Relaxed structures: P63/mmc Ti(0001) on Pnma Co2Si(001)

12 cells of Ti(0001) on 5 of Co2Si(001), with [1-210] along [120]; the film is strained by +2.8% and −4.3% in the plane and +0.0% along its normal. The learned potential PET-MAD placed the film on the substrate, for up to three pairs of terminations. DFT then relaxed up to 6 Å on each side of the interface, with the rest of the substrate held and the rest of the film rigid, and the same atoms of each slab alone.

The interface (Co80Si40Ti60), relaxed in r2SCAN+rVV10:
180
Lattice="-7.3186 4.7977 0 -3.6593 -9.5954 0 0 0 38.4" pbc="T T F"
Co -10.064 -3.395 7.397
Co -6.405 -3.395 7.397
Co -2.745 -3.395 7.397
Co -6.404 1.402 7.397
Co -2.745 1.403 7.397
Si -6.407 -5.864 7.549
Si -2.747 -5.864 7.549
Si -6.407 -1.066 7.549
Si -2.747 -1.066 7.549
Si -6.407 3.731 7.549
Co -8.235 -4.614 8.312
Co -4.576 -4.614 8.312
Co -8.235 0.183 8.312
Co -4.576 0.184 8.312
Co -0.917 0.183 8.312
Co -4.577 -6.982 8.667
Co -8.236 -2.184 8.667
Co -4.577 -2.184 8.667
Co -0.918 -2.184 8.667
Co -4.577 2.614 8.667
Si -10.064 -3.295 9.581
Si -6.405 -3.295 9.581
Si -2.746 -3.295 9.581
Si -6.405 1.503 9.581
Si -2.746 1.503 9.581
Co -6.405 -5.622 9.843
Co -2.745 -5.622 9.843
Co -6.405 -0.825 9.843
Co -2.745 -0.825 9.843
Co -6.405 3.973 9.843
Co -4.576 -8.784 10.683
Co -8.235 -3.986 10.683
Co -4.576 -3.986 10.683
Co -8.235 0.811 10.683
Co -4.576 0.811 10.683
Si -8.233 -6.271 10.966
Si -4.574 -6.271 10.966
Si -8.233 -1.473 10.966
Si -4.574 -1.473 10.966
Si -0.915 -1.473 10.966
Co -6.404 -7.375 11.782
Co -10.063 -2.577 11.782
Co -6.404 -2.577 11.782
Co -2.744 -2.577 11.782
Co -6.404 2.221 11.782
Co -10.063 -4.978 12.214
Co -6.404 -4.978 12.214
Co -2.745 -4.978 12.214
Co -6.404 -0.18 12.214
Co -2.745 -0.18 12.214
Si -4.574 -8.642 12.981
Si -8.233 -3.844 12.981
Si -4.574 -3.844 12.981
Si -8.233 0.953 12.981
Si -4.574 0.953 12.981
Co -8.233 -6.37 13.267
Co -4.574 -6.37 13.267
Co -8.233 -1.573 13.267
Co -4.574 -1.573 13.267
Co -0.915 -1.573 13.267
Co -10.063 -3.225 14.172
Co -6.404 -3.225 14.172
Co -2.744 -3.225 14.172
Co -6.404 1.573 14.172
Co -2.744 1.573 14.172
Si -6.404 -5.751 14.458
Si -2.744 -5.751 14.458
Si -6.404 -0.953 14.458
Si -2.744 -0.953 14.458
Si -6.404 3.844 14.458
Co -4.581 -4.612 15.231
Co -8.232 0.194 15.222
Co -0.909 0.199 15.245
Co -8.234 -4.597 15.257
Co -4.573 0.208 15.256
Co -4.587 -7.009 15.669
Co -8.226 -2.206 15.67
Co -4.584 -2.203 15.661
Co -0.895 -2.196 15.677
Co -4.571 2.609 15.692
Si -2.748 -3.371 16.436
Si -10.046 -3.334 16.49
Si -6.424 -3.33 16.493
Si -6.387 1.493 16.494
Si -2.744 1.483 16.511
Co -2.746 -5.657 16.726
Co -2.725 -0.799 16.729
Co -6.436 -5.616 16.797
Co -6.41 -0.804 16.762
Co -6.381 4 16.802
Co -4.6 -3.995 17.589
Co -8.214 0.797 17.573
Co -4.556 -8.738 17.659
Co -8.225 -3.962 17.708
Co -4.577 0.87 17.672
Si -4.585 -1.446 17.842
Si -4.601 -6.301 17.879
Si -8.219 -1.521 17.899
Si -0.884 -1.45 17.908
Si -8.243 -6.257 17.991
Co -2.745 -2.605 18.636
Co -6.422 -7.388 18.898
Co -10.048 -2.585 18.865
Co -6.385 -2.588 18.862
Co -6.418 2.207 18.854
Co -2.717 -4.994 19.033
Co -2.735 -0.218 19.109
Co -6.404 -0.163 19.202
Co -10.044 -4.952 19.383
Co -6.472 -4.971 19.377
Si -4.437 -3.801 19.776
Si -8.35 1.042 19.772
Si -4.642 -8.585 19.91
Si -8.213 -3.588 19.985
Si -4.556 0.895 19.962
Co -4.478 -6.192 20.133
Co -4.467 -1.547 20.095
Co -1.054 -1.575 20.189
Co -8.2 -1.276 20.235
Co -8.301 -6.43 20.32
Ti -2.824 -2.564 21.636
Ti -3.045 -7.897 21.726
Ti -6.005 -6.709 21.681
Ti -2.953 -5.214 21.675
Ti -2.66 0.032 21.728
Ti -5.677 -3.769 21.867
Ti -5.426 -0.827 21.91
Ti -7.106 3.721 21.874
Ti -7.591 0.88 22.115
Ti -8.169 -4.898 22.161
Ti -7.946 -2.03 22.265
Ti -4.885 1.91 22.282
Ti -4.982 -8.119 24.097
Ti -4.683 -5.27 24.107
Ti -4.377 -2.455 24.128
Ti -1.623 -1.283 24.221
Ti -7.294 -6.381 24.347
Ti -9.853 -4.747 24.253
Ti -1.955 -4.061 24.273
Ti -6.996 -3.584 24.334
Ti -9.673 -2 24.3
Ti -6.702 -0.672 24.319
Ti -3.942 0.295 24.268
Ti -6.556 2.073 24.35
Ti -3.376 -8.063 26.548
Ti -5.815 -6.464 26.548
Ti -3.071 -5.265 26.548
Ti -8.255 -4.865 26.548
Ti -5.51 -3.665 26.548
Ti -2.766 -2.466 26.548
Ti -7.95 -2.066 26.548
Ti -5.205 -0.867 26.548
Ti -2.461 0.333 26.548
Ti -7.645 0.733 26.548
Ti -4.9 1.932 26.548
Ti -7.34 3.531 26.548
Ti -4.946 -7.988 28.9
Ti -7.385 -6.388 28.9
Ti -4.641 -5.189 28.9
Ti -9.825 -4.789 28.9
Ti -1.897 -3.989 28.9
Ti -7.08 -3.59 28.9
Ti -4.336 -2.39 28.9
Ti -9.52 -1.99 28.9
Ti -1.591 -1.191 28.9
Ti -6.776 -0.791 28.9
Ti -4.031 0.408 28.9
Ti -6.471 2.008 28.9
Ti -3.334 -8.08 31.08
Ti -5.774 -6.481 31.08
Ti -3.029 -5.282 31.08
Ti -8.213 -4.882 31.08
Ti -5.469 -3.682 31.08
Ti -2.724 -2.483 31.08
Ti -7.908 -2.083 31.08
Ti -5.164 -0.884 31.08
Ti -2.419 0.316 31.08
Ti -7.603 0.715 31.08
Ti -4.859 1.915 31.08
Ti -7.298 3.514 31.08

The strained slab of P63/mmc Ti(0001) alone (Ti60), relaxed in r2SCAN+rVV10:
60
Lattice="-7.3186 4.7977 0 -3.6593 -9.5954 0 0 0 22.4" pbc="T T F"
Ti -3.339 -8.082 6.675
Ti -5.777 -6.481 6.674
Ti -3.037 -5.284 6.675
Ti -8.217 -4.884 6.672
Ti -5.478 -3.685 6.677
Ti -2.728 -2.483 6.678
Ti -7.916 -2.086 6.678
Ti -5.168 -0.884 6.671
Ti -2.427 0.314 6.677
Ti -7.608 0.713 6.673
Ti -4.868 1.912 6.679
Ti -7.306 3.512 6.674
Ti -4.941 -8.017 8.84
Ti -7.38 -6.419 8.839
Ti -4.635 -5.218 8.841
Ti -9.818 -4.821 8.837
Ti -1.891 -4.022 8.839
Ti -7.077 -3.622 8.842
Ti -4.333 -2.42 8.839
Ti -9.516 -2.02 8.841
Ti -1.584 -1.22 8.842
Ti -6.769 -0.821 8.838
Ti -4.027 0.376 8.841
Ti -6.469 1.977 8.841
Ti -3.373 -8.073 11.201
Ti -5.813 -6.473 11.201
Ti -3.068 -5.274 11.201
Ti -8.252 -4.874 11.201
Ti -5.508 -3.675 11.201
Ti -2.763 -2.475 11.201
Ti -7.947 -2.076 11.201
Ti -5.203 -0.876 11.201
Ti -2.459 0.323 11.201
Ti -7.643 0.723 11.201
Ti -4.898 1.922 11.201
Ti -7.338 3.522 11.201
Ti -4.943 -7.997 13.553
Ti -7.383 -6.398 13.553
Ti -4.638 -5.198 13.553
Ti -9.822 -4.799 13.553
Ti -1.894 -3.999 13.553
Ti -7.078 -3.599 13.553
Ti -4.333 -2.4 13.553
Ti -9.518 -2 13.553
Ti -1.589 -1.2 13.553
Ti -6.773 -0.801 13.553
Ti -4.029 0.399 13.553
Ti -6.468 1.998 13.553
Ti -3.332 -8.09 15.733
Ti -5.771 -6.491 15.733
Ti -3.027 -5.291 15.733
Ti -8.211 -4.891 15.733
Ti -5.466 -3.692 15.733
Ti -2.722 -2.493 15.733
Ti -7.906 -2.093 15.733
Ti -5.161 -0.893 15.733
Ti -2.417 0.306 15.733
Ti -7.601 0.706 15.733
Ti -4.857 1.905 15.733
Ti -7.296 3.505 15.733
